Relaxed surfaces of NiCu2Zn (P4/mmm)

Miller indices refer to the conventional cell with roughly a = 3.6 Å, c = 3.6 Å. A slab's termination, or an adsorbate's site, needn't be the most stable one. Unless it was free, the lattice is the bulk crystal's, which may come from another functional.

A (111) slab (8 Cu, 4 Ni and 4 Zn atoms), relaxed in RPBE:
16
Lattice="5.1466 0 0 2.5733 4.5506 0 0 0 20.507" pbc="T T F"
Zn 2.573 3.103 6.979
Cu 1.287 0.82 7.079
Cu 3.859 0.82 7.079
Ni 5.147 3.095 7.202
Ni 2.573 1.648 9.164
Zn 5.147 1.621 9.222
Cu 3.848 3.916 9.205
Cu 6.445 3.916 9.205
Zn 2.573 0.204 11.285
Ni 5.147 0.178 11.343
Cu 3.848 2.46 11.302
Cu 6.445 2.46 11.302
Ni 5.147 3.281 13.305
Cu 1.286 1.006 13.428
Cu 3.861 1.006 13.428
Zn 2.573 3.273 13.528

A (111) slab with H added as an adsorbate (8 Cu, 1 H, 4 Ni and 4 Zn atoms), relaxed in RPBE with the first 8 atoms held:
17
Lattice="5.1466 0 0 2.5733 4.5506 0 0 0 20.507" pbc="T T F"
Zn 2.573 3.103 5.729
Cu 1.287 0.82 5.829
Cu 3.859 0.82 5.829
Ni 5.147 3.095 5.952
Ni 2.573 1.648 7.914
Zn 5.147 1.621 7.972
Cu 3.848 3.916 7.955
Cu 6.445 3.916 7.955
Zn 2.574 0.204 10.006
Ni 5.147 0.194 10.088
Cu 3.849 2.463 10.069
Cu 6.444 2.463 10.069
Ni 5.146 3.315 12.09
Cu 1.283 1.018 12.199
Cu 3.864 1.018 12.199
Zn 2.573 3.289 12.257
H 2.573 0.112 13.055

A (111) slab with H added as an adsorbate (8 Cu, 1 H, 4 Ni and 4 Zn atoms), relaxed in RPBE with the first 8 atoms held:
17
Lattice="5.1466 0 0 2.5733 4.5506 0 0 0 20.507" pbc="T T F"
Zn 2.573 3.103 5.729
Cu 1.287 0.82 5.829
Cu 3.859 0.82 5.829
Ni 5.147 3.095 5.952
Ni 2.573 1.648 7.914
Zn 5.147 1.621 7.972
Cu 3.848 3.916 7.955
Cu 6.445 3.916 7.955
Cu 3.851 2.471 10.042
Cu 6.442 2.471 10.042
Zn 2.573 0.227 10.073
Ni 5.147 0.169 10.075
Ni 5.147 3.33 12.112
Cu 1.286 1.049 12.229
Cu 3.86 1.049 12.229
Zn 2.573 3.32 12.272
H 5.147 1.994 13.056
